Relaxed structures from a DFT study of Pt(MeCp)Me3 adsorbed on chlorinated monoclinic HfO2(-111), with 2.3 terminal Cl and 6.9 bridging Cl per nm²

They can include metastable forms and reference structures, such as a clean host or a free molecule. Learned potentials proposed many of the starting structures, and made any amorphous part.

A slab (C9Cl24H16Hf36O60Pt), relaxed in r2SCAN+rVV10 with the first 42 atoms held:
146
Lattice="11.8704 0 0 -4.9449 11.0328 0 0 0 32" pbc="T T F"
Cl 4.511 2.11 5
Cl -1.092 5.788 5.001
Cl 5.171 9.465 5
Cl -0.351 2.509 5.469
Cl 5.913 6.187 5.468
Cl 0.31 9.863 5.469
Cl 7.944 3.608 5.684
Cl 2.34 7.286 5.684
Cl -3.265 10.963 5.684
Cl 7.888 0.628 5.99
Cl 2.283 4.305 5.99
Cl -3.322 7.982 5.99
O 10.39 0.469 7.192
Hf 9.594 2.335 7.177
O 4.785 4.146 7.191
Hf 3.989 6.012 7.177
O -0.821 7.824 7.192
Hf -1.616 9.69 7.177
Hf 3.752 2.41 7.281
Hf -1.853 6.087 7.281
Hf 4.412 9.765 7.281
O 4.139 0.48 7.472
O -1.466 4.158 7.473
O 4.799 7.835 7.473
Hf 6.124 0.074 7.667
Hf 0.519 3.752 7.667
Hf 6.784 7.429 7.666
O 1.78 2.051 7.759
O 8.045 5.729 7.76
O 2.44 9.406 7.759
Hf 0.452 0.42 7.875
Hf 6.717 4.098 7.874
Hf 1.112 7.775 7.874
O 5.896 2.092 8.122
O 0.29 5.77 8.122
O 6.556 9.447 8.122
O -0.585 2.196 8.509
O 5.681 5.873 8.509
O 0.076 9.551 8.509
O 8.383 2.891 8.671
O 2.777 6.569 8.671
O -2.828 10.246 8.671
O 3.76 2.921 9.389
O -1.845 6.599 9.388
O 4.42 10.277 9.389
O 6.625 0.191 9.748
O 1.019 3.867 9.747
O 7.284 7.546 9.747
O 0.23 0.29 9.986
O 6.495 3.966 9.985
O 0.889 7.644 9.986
Hf 5.439 2.033 10.284
Hf -0.166 5.709 10.283
Hf 6.098 9.388 10.284
O 4.852 7.765 10.449
O 4.192 0.409 10.45
O -1.413 4.086 10.45
Hf -0.273 2.315 10.623
Hf 5.992 5.993 10.622
Hf 0.388 9.671 10.623
Hf 8.528 3.476 10.667
Hf 2.922 7.155 10.667
Hf -2.682 10.833 10.667
O 9.672 1.692 10.83
O 4.067 5.369 10.828
O -1.537 9.046 10.829
Hf 8.43 0.061 10.983
Hf 2.824 3.74 10.981
Hf -2.781 7.417 10.979
O 1.755 1.82 11.296
O 8.02 5.497 11.292
O 2.415 9.175 11.296
O 7.239 1.909 11.519
O 1.634 5.586 11.514
O -3.971 9.264 11.514
O 4.499 2.844 11.884
O -1.111 6.515 11.883
O 5.157 10.198 11.884
O -0.123 2.907 12.643
O 6.141 6.583 12.641
O 0.537 10.259 12.643
O 3.242 7.263 12.749
O -2.364 10.942 12.749
O 8.846 3.587 12.753
O 7.975 0.001 13.148
O 2.373 3.679 13.144
O -3.233 7.357 13.143
Hf 1.548 1.678 13.413
Hf 7.813 5.357 13.407
Hf 2.207 9.031 13.414
O 0.208 0.062 13.503
O 6.476 3.735 13.511
O 0.866 7.413 13.501
Hf 7.732 2.022 13.573
Hf 2.129 5.701 13.572
Hf -3.479 9.38 13.568
O 9.716 1.622 13.811
O 4.116 5.3 13.81
O -1.495 8.977 13.811
Hf 4.501 3.369 13.988
Hf -1.105 7.046 13.984
Hf 5.161 10.723 13.994
O 3.465 1.629 14.115
Hf -1.354 3.444 14.138
O -2.148 5.308 14.128
Hf 4.913 7.122 14.14
O 4.123 8.984 14.115
Hf -0.694 10.799 14.138
Cl 5.984 1.474 15.272
Cl 0.38 5.138 15.259
Cl 6.645 8.823 15.253
Cl 0.309 2.163 15.607
Cl 6.598 5.854 15.6
Cl 0.977 9.528 15.606
Cl 8.597 3.248 15.823
Cl 2.966 6.936 15.793
Cl -2.622 10.616 15.807
Cl 3.771 3.673 16.284
Cl -1.778 7.352 16.296
Cl 4.442 11.012 16.29
H 5.085 8.077 17.833
H -3.796 8.74 17.795
H 8.615 5.437 17.855
H 6.171 4.121 17.953
H 5.083 6.301 18.002
H 6.556 9.55 18.268
C 5.143 7.248 18.544
C 7.428 9.006 18.632
C 8.354 5.585 18.891
C 6.353 3.936 19.012
H 6.774 2.93 19.103
H 4.286 7.319 19.217
H -3.89 9.649 19.32
H 5.39 3.943 19.525
C 7.29 4.939 19.589
H -1.973 7.047 19.59
Pt 6.907 7.269 19.608
C -2.822 6.421 19.82
H 5.317 9.278 20.312
C 7.315 5.395 20.935
C 5.9 8.548 20.873
C 8.413 6.307 21.079
H 5.228 7.963 21.503
H 6.624 9.073 21.498
H 6.639 5.082 21.716
H 8.702 6.816 21.986

A slab (C9Cl24H16Hf36O60Pt), relaxed in r2SCAN+rVV10 with the first 42 atoms held:
146
Lattice="11.8704 0 0 -4.9449 11.0328 0 0 0 32" pbc="T T F"
Cl 4.511 2.11 5
Cl -1.092 5.788 5.001
Cl 5.171 9.465 5
Cl -0.351 2.509 5.469
Cl 5.913 6.187 5.468
Cl 0.31 9.863 5.469
Cl 7.944 3.608 5.684
Cl 2.34 7.286 5.684
Cl -3.265 10.963 5.684
Cl 7.888 0.628 5.99
Cl 2.283 4.305 5.99
Cl -3.322 7.982 5.99
O 10.39 0.469 7.192
Hf 9.594 2.335 7.177
O 4.785 4.146 7.191
Hf 3.989 6.012 7.177
O -0.821 7.824 7.192
Hf -1.616 9.69 7.177
Hf 3.752 2.41 7.281
Hf -1.853 6.087 7.281
Hf 4.412 9.765 7.281
O 4.139 0.48 7.472
O -1.466 4.158 7.473
O 4.799 7.835 7.473
Hf 6.124 0.074 7.667
Hf 0.519 3.752 7.667
Hf 6.784 7.429 7.666
O 1.78 2.051 7.759
O 8.045 5.729 7.76
O 2.44 9.406 7.759
Hf 0.452 0.42 7.875
Hf 6.717 4.098 7.874
Hf 1.112 7.775 7.874
O 5.896 2.092 8.122
O 0.29 5.77 8.122
O 6.556 9.447 8.122
O -0.585 2.196 8.509
O 5.681 5.873 8.509
O 0.076 9.551 8.509
O 8.383 2.891 8.671
O 2.777 6.569 8.671
O -2.828 10.246 8.671
O 3.76 2.922 9.388
O -1.845 6.598 9.388
O 4.42 10.276 9.389
O 6.624 0.19 9.747
O 1.018 3.869 9.747
O 7.284 7.545 9.748
O 0.228 0.288 9.986
O 6.495 3.966 9.985
O 0.89 7.644 9.986
Hf 5.438 2.032 10.284
Hf -0.167 5.71 10.283
Hf 6.099 9.387 10.284
O -1.415 4.087 10.449
O 4.192 0.409 10.45
O 4.852 7.764 10.451
Hf -0.274 2.316 10.622
Hf 5.992 5.992 10.623
Hf 0.388 9.67 10.622
Hf 8.527 3.477 10.668
Hf 2.922 7.154 10.668
Hf -2.683 10.831 10.666
O 9.672 1.69 10.829
O 4.067 5.369 10.829
O -1.537 9.046 10.827
Hf 8.43 0.061 10.982
Hf 2.824 3.74 10.981
Hf -2.782 7.417 10.98
O 1.754 1.82 11.29
O 8.019 5.497 11.296
O 2.416 9.174 11.296
O 7.238 1.908 11.516
O 1.633 5.587 11.517
O -3.971 9.262 11.516
O 4.497 2.843 11.883
O -1.109 6.519 11.884
O 5.156 10.195 11.885
O -0.127 2.906 12.639
O 6.139 6.58 12.645
O 0.541 10.264 12.641
O -2.366 10.94 12.749
O 8.846 3.585 12.751
O 3.241 7.264 12.753
O 7.979 0.001 13.148
O 2.37 3.679 13.143
O -3.236 7.354 13.142
Hf 1.547 1.678 13.406
Hf 7.811 5.354 13.412
Hf 2.208 9.034 13.412
O 0.208 0.053 13.506
O 6.472 3.735 13.506
O 0.869 7.417 13.505
Hf 7.734 2.023 13.571
Hf 2.123 5.7 13.572
Hf -3.476 9.374 13.571
O 9.719 1.622 13.815
O 4.108 5.299 13.815
O -1.49 8.977 13.797
Hf 4.499 3.368 13.989
Hf -1.106 7.043 13.987
Hf 5.162 10.723 13.993
O 3.463 1.628 14.112
Hf -1.35 3.444 14.143
O -2.146 5.305 14.12
Hf 4.909 7.12 14.141
O 4.12 8.985 14.127
Hf -0.693 10.798 14.132
Cl 5.985 1.461 15.263
Cl 0.374 5.156 15.263
Cl 6.647 8.818 15.265
Cl 0.335 2.174 15.585
Cl 6.575 5.84 15.609
Cl 0.969 9.517 15.608
Cl 8.579 3.251 15.806
Cl 2.984 6.929 15.82
Cl -2.617 10.614 15.811
Cl 3.789 3.655 16.292
Cl -1.87 7.367 16.267
Cl 4.474 11.026 16.302
H 2.094 1.776 18.028
H -2.127 4.969 18.191
H 10.466 2.361 18.434
C -1.134 4.595 18.382
C -0.751 3.218 18.52
C 0.032 5.382 18.545
H 0.071 6.461 18.511
C 0.649 3.164 18.753
C 1.138 4.509 18.78
C 1.472 1.933 18.913
H 2.169 4.801 18.912
H 0.842 1.053 19.049
H 2.143 2.009 19.77
Pt -0.364 4.289 20.56
H 8.951 4.491 21.085
H 9.536 2.879 21.573
C 9.754 3.948 21.585
H 0.809 6.386 21.585
H -0.961 6.602 21.648
H 0.44 2.128 21.779
C -0.141 5.902 21.816
C 0.518 3.183 22.049
H 1.569 3.468 22.124
H 9.821 4.286 22.618
H -0.14 5.6 22.863
H 0.039 3.337 23.015

A slab (C9Cl24H16Hf36O60Pt), relaxed in r2SCAN+rVV10 with the first 42 atoms held:
146
Lattice="11.8704 0 0 -4.9449 11.0328 0 0 0 32" pbc="T T F"
Cl 4.511 2.11 5
Cl -1.092 5.788 5.001
Cl 5.171 9.465 5
Cl -0.351 2.509 5.469
Cl 5.913 6.187 5.468
Cl 0.31 9.863 5.469
Cl 7.944 3.608 5.684
Cl 2.34 7.286 5.684
Cl -3.265 10.963 5.684
Cl 7.888 0.628 5.99
Cl 2.283 4.305 5.99
Cl -3.322 7.982 5.99
O 10.39 0.469 7.192
Hf 9.594 2.335 7.177
O 4.785 4.146 7.191
Hf 3.989 6.012 7.177
O -0.821 7.824 7.192
Hf -1.616 9.69 7.177
Hf 3.752 2.41 7.281
Hf -1.853 6.087 7.281
Hf 4.412 9.765 7.281
O 4.139 0.48 7.472
O -1.466 4.158 7.473
O 4.799 7.835 7.473
Hf 6.124 0.074 7.667
Hf 0.519 3.752 7.667
Hf 6.784 7.429 7.666
O 1.78 2.051 7.759
O 8.045 5.729 7.76
O 2.44 9.406 7.759
Hf 0.452 0.42 7.875
Hf 6.717 4.098 7.874
Hf 1.112 7.775 7.874
O 5.896 2.092 8.122
O 0.29 5.77 8.122
O 6.556 9.447 8.122
O -0.585 2.196 8.509
O 5.681 5.873 8.509
O 0.076 9.551 8.509
O 8.383 2.891 8.671
O 2.777 6.569 8.671
O -2.828 10.246 8.671
O 3.759 2.921 9.389
O -1.846 6.599 9.389
O 4.42 10.276 9.388
O 6.624 0.19 9.748
O 1.019 3.868 9.748
O 7.284 7.546 9.747
O 0.23 0.289 9.986
O 6.495 3.967 9.985
O 0.889 7.644 9.986
Hf 5.438 2.033 10.284
Hf -0.167 5.71 10.284
Hf 6.099 9.387 10.283
O 4.191 0.409 10.451
O -1.413 4.087 10.452
O 4.852 7.765 10.451
Hf -0.273 2.315 10.622
Hf 5.993 5.993 10.622
Hf 0.387 9.67 10.623
Hf 8.527 3.477 10.667
Hf 2.922 7.155 10.667
Hf -2.683 10.832 10.668
O 9.672 1.691 10.828
O 4.067 5.369 10.828
O -1.539 9.046 10.829
Hf 8.428 0.062 10.98
Hf 2.824 3.739 10.982
Hf -2.782 7.417 10.982
O 1.754 1.819 11.296
O 8.02 5.497 11.295
O 2.415 9.175 11.296
O 7.238 1.909 11.516
O 1.633 5.586 11.517
O -3.973 9.264 11.518
O 4.496 2.843 11.884
O -1.108 6.521 11.885
O 5.158 10.2 11.883
O -0.124 2.903 12.643
O 6.143 6.585 12.639
O 0.537 10.259 12.642
O 8.846 3.585 12.75
O 3.238 7.263 12.75
O -2.366 10.941 12.752
O 7.975 0.001 13.143
O 2.369 3.679 13.145
O -3.234 7.357 13.146
Hf 1.547 1.678 13.412
Hf 7.812 5.355 13.412
Hf 2.207 9.033 13.412
O 0.208 0.059 13.509
O 6.474 3.737 13.505
O 0.868 7.414 13.508
Hf 7.731 2.023 13.571
Hf 2.127 5.7 13.57
Hf -3.477 9.378 13.574
O 9.717 1.62 13.812
O 4.112 5.3 13.807
O -1.493 8.979 13.811
Hf 4.5 3.369 13.993
Hf -1.106 7.048 13.99
Hf 5.16 10.723 13.984
O 3.461 1.63 14.116
Hf -1.357 3.444 14.136
O -2.142 5.307 14.118
Hf 4.913 7.12 14.135
O 4.126 8.982 14.108
Hf -0.693 10.801 14.138
Cl 5.981 1.47 15.259
Cl 0.38 5.147 15.264
Cl 6.644 8.827 15.268
Cl 0.31 2.17 15.612
Cl 6.58 5.848 15.6
Cl 0.975 9.527 15.608
Cl 8.588 3.255 15.806
Cl 2.986 6.939 15.81
Cl -2.62 10.617 15.812
Cl 3.776 3.669 16.287
Cl -1.83 7.345 16.287
Cl 4.421 11.004 16.282
H -1.242 4.661 17.711
H 7.35 1.445 17.949
H 10.351 1.883 18.016
H 6.154 2.76 18.087
H 8.254 5.12 18.075
H 6.555 4.786 18.486
C 6.805 2.085 18.646
H 0.251 4.607 18.656
C -0.839 4.665 18.726
C 7.566 4.871 18.887
C 10.215 2.223 19.032
H -1.099 5.625 19.173
H 6.189 1.463 19.298
C -1.379 3.527 19.52
H 7.584 5.671 19.63
Pt 8.196 3.119 19.764
H 9.455 0.385 20.072
C 9.742 1.423 20.126
H 5.719 3.75 20.486
C 10.173 3.546 20.915
C 6.61 3.453 21.039
C 9.726 2.239 21.281
H 6.398 2.533 21.587
H -1.576 4.39 21.576
H 6.878 4.244 21.74
H 9.404 1.935 22.265

A slab (C9Cl24H16Hf36O60Pt), relaxed in r2SCAN+rVV10 with the first 42 atoms held:
146
Lattice="11.8704 0 0 -4.9449 11.0328 0 0 0 32" pbc="T T F"
Cl 4.511 2.11 5
Cl -1.092 5.788 5.001
Cl 5.171 9.465 5
Cl -0.351 2.509 5.469
Cl 5.913 6.187 5.468
Cl 0.31 9.863 5.469
Cl 7.944 3.608 5.684
Cl 2.34 7.286 5.684
Cl -3.265 10.963 5.684
Cl 7.888 0.628 5.99
Cl 2.283 4.305 5.99
Cl -3.322 7.982 5.99
O 10.39 0.469 7.192
Hf 9.594 2.335 7.177
O 4.785 4.146 7.191
Hf 3.989 6.012 7.177
O -0.821 7.824 7.192
Hf -1.616 9.69 7.177
Hf 3.752 2.41 7.281
Hf -1.853 6.087 7.281
Hf 4.412 9.765 7.281
O 4.139 0.48 7.472
O -1.466 4.158 7.473
O 4.799 7.835 7.473
Hf 6.124 0.074 7.667
Hf 0.519 3.752 7.667
Hf 6.784 7.429 7.666
O 1.78 2.051 7.759
O 8.045 5.729 7.76
O 2.44 9.406 7.759
Hf 0.452 0.42 7.875
Hf 6.717 4.098 7.874
Hf 1.112 7.775 7.874
O 5.896 2.092 8.122
O 0.29 5.77 8.122
O 6.556 9.447 8.122
O -0.585 2.196 8.509
O 5.681 5.873 8.509
O 0.076 9.551 8.509
O 8.383 2.891 8.671
O 2.777 6.569 8.671
O -2.828 10.246 8.671
O 3.76 2.922 9.389
O -1.845 6.599 9.389
O 4.419 10.277 9.387
O 6.624 0.191 9.747
O 1.019 3.868 9.748
O 7.283 7.544 9.747
O 0.229 0.29 9.985
O 6.495 3.967 9.985
O 0.889 7.644 9.986
Hf 5.439 2.032 10.283
Hf -0.167 5.711 10.284
Hf 6.099 9.387 10.282
O 4.192 0.41 10.449
O -1.413 4.087 10.451
O 4.851 7.764 10.45
Hf -0.272 2.315 10.623
Hf 5.992 5.993 10.622
Hf 0.386 9.672 10.624
Hf 8.528 3.478 10.666
Hf 2.922 7.155 10.668
Hf -2.683 10.833 10.667
O 9.672 1.691 10.831
O 4.066 5.369 10.828
O -1.537 9.047 10.829
Hf 8.429 0.061 10.98
Hf 2.823 3.739 10.981
Hf -2.781 7.417 10.981
O 1.755 1.82 11.296
O 8.02 5.497 11.295
O 2.413 9.176 11.296
O 7.238 1.909 11.516
O 1.633 5.585 11.518
O -3.971 9.264 11.512
O 4.497 2.842 11.884
O -1.108 6.52 11.884
O 5.154 10.195 11.881
O -0.121 2.905 12.642
O 6.143 6.584 12.642
O 0.535 10.265 12.645
O -2.362 10.943 12.749
O 8.845 3.587 12.751
O 3.238 7.264 12.751
O 7.975 0.003 13.146
O 2.371 3.676 13.145
O -3.233 7.356 13.145
Hf 1.55 1.674 13.415
Hf 7.813 5.358 13.411
Hf 2.205 9.034 13.414
O 0.204 0.06 13.496
O 6.474 3.738 13.505
O 0.868 7.412 13.509
Hf 7.73 2.024 13.569
Hf 2.128 5.699 13.573
Hf -3.478 9.379 13.569
O 9.714 1.624 13.812
O 4.113 5.3 13.803
O -1.492 8.977 13.806
Hf 4.5 3.368 13.984
Hf -1.105 7.048 13.993
Hf 5.161 10.726 13.985
O 3.466 1.627 14.123
Hf -1.352 3.445 14.134
O -2.143 5.307 14.118
Hf 4.909 7.123 14.134
O 4.12 8.987 14.116
Hf -0.692 10.796 14.148
Cl 5.991 1.479 15.276
Cl 0.38 5.146 15.267
Cl 6.642 8.811 15.254
Cl 0.312 2.169 15.606
Cl 6.573 5.838 15.609
Cl 0.98 9.529 15.605
Cl 8.597 3.262 15.814
Cl 2.986 6.94 15.811
Cl -2.658 10.605 15.782
Cl 3.751 3.684 16.273
Cl -1.813 7.35 16.292
Cl 4.483 11.019 16.293
H 4.176 1.141 17.523
H 6.466 3.461 17.796
H 2.225 10.95 18.018
H -0.586 10.503 18.134
C 4.179 0.51 18.415
H 8.832 1.925 18.479
C 6.336 3.266 18.849
H 3.198 0.577 18.889
H 1.326 9.759 18.983
C 1.864 10.707 19.018
H 4.198 3.832 19.198
H 9.337 3.414 19.278
C 8.761 2.493 19.407
C 5.138 3.488 19.602
Pt 5.629 1.216 19.692
H 2.717 10.605 19.693
C 7.346 2.812 19.751
H 9.234 1.91 20.198
H -0.398 9.951 20.483
C 6.762 2.728 21.046
C 5.396 3.158 20.95
C -0.078 10.853 21.004
H 4.008 0.255 21.518
H 0.689 10.59 21.734
H 4.69 3.211 21.764
H 7.275 2.426 21.946
